Relaxed structures from a DFT study of the reaction SiH2Cl* + H* → SiH2* + HCl(g) (elimination from an adsorbed fragment; the group's Cl leaves with the other site's H, and its Si atom bonds to that site) at two bonded surface atoms (Si-SiH2Cl and Si-H) on otherwise H-covered Si(110)

They can include metastable forms and reference structures, such as a clean host or a free molecule. Learned potentials proposed many of the starting structures, and made any amorphous part.

A slab (H24Si61), relaxed in r2SCAN+rVV10 with the first 24 atoms held:
85
Lattice="11.5311 0 0 0 10.8716 0 0 0 25" pbc="T T F"
H 0 0.499 6
H 3.844 0.499 6
H 7.687 0.499 6
H 1.922 3.578 6
H 5.766 3.578 6
H 9.609 3.578 6
H 0 5.934 6
H 3.844 5.934 6
H 7.687 5.934 6
H 1.922 9.014 6
H 5.766 9.014 6
H 9.609 9.014 6
Si 0 1.359 7.217
Si 3.844 1.359 7.217
Si 7.687 1.359 7.217
Si 1.922 2.718 7.217
Si 5.766 2.718 7.217
Si 9.609 2.718 7.217
Si 0 6.795 7.217
Si 3.844 6.795 7.217
Si 7.687 6.795 7.217
Si 1.922 8.154 7.217
Si 5.766 8.154 7.217
Si 9.609 8.154 7.217
Si 0.003 0.003 9.128
Si 3.847 0.011 9.147
Si 7.683 0.005 9.126
Si 1.927 4.071 9.126
Si 5.764 4.065 9.146
Si 9.607 4.073 9.129
Si 0.001 5.422 9.122
Si 3.847 5.43 9.127
Si 7.685 5.428 9.127
Si 1.923 9.519 9.127
Si 5.764 9.518 9.127
Si 9.609 9.525 9.121
Si 0.002 1.359 11.047
Si 7.683 1.363 11.045
Si 1.927 2.715 11.046
Si 9.609 2.717 11.047
Si 3.842 6.8 11.034
Si 7.699 6.808 11.03
Si 11.523 6.788 11.028
Si 1.912 8.141 11.03
Si 5.767 8.148 11.035
Si 9.619 8.159 11.026
Si 3.846 1.347 11.1
Si 5.762 2.728 11.097
Si 1.909 4.1 12.937
Si 7.701 10.845 12.934
Si 9.605 4.081 12.964
Si 5.779 4.167 12.985
Si 11.519 5.448 12.954
Si 3.826 5.467 12.965
Si 7.713 5.482 12.961
Si 1.899 9.469 12.963
Si 5.784 9.481 12.966
Si 9.624 9.499 12.954
Si 3.833 10.782 12.991
Si 0.004 10.867 12.965
Si 7.669 1.342 14.821
Si 3.842 1.37 14.808
Si 1.934 2.731 14.824
Si 5.765 2.707 14.799
Si 0.01 1.379 14.865
Si 9.592 2.696 14.864
Si 3.839 6.81 14.89
Si 7.704 6.813 14.893
Si 11.524 6.791 14.883
Si 1.908 8.135 14.894
Si 5.773 8.138 14.891
Si 9.62 8.156 14.883
H 7.648 0.476 16.039
H 1.946 3.6 16.039
H 0.028 0.516 16.085
H 9.571 3.557 16.086
H 3.842 5.911 16.085
H 7.711 5.907 16.083
H 11.508 5.899 16.083
H 1.902 9.037 16.087
H 5.77 9.038 16.086
H 9.637 9.05 16.082
Si 4.812 2.049 16.816
H 3.9 2.887 17.633
H 5.716 1.234 17.666
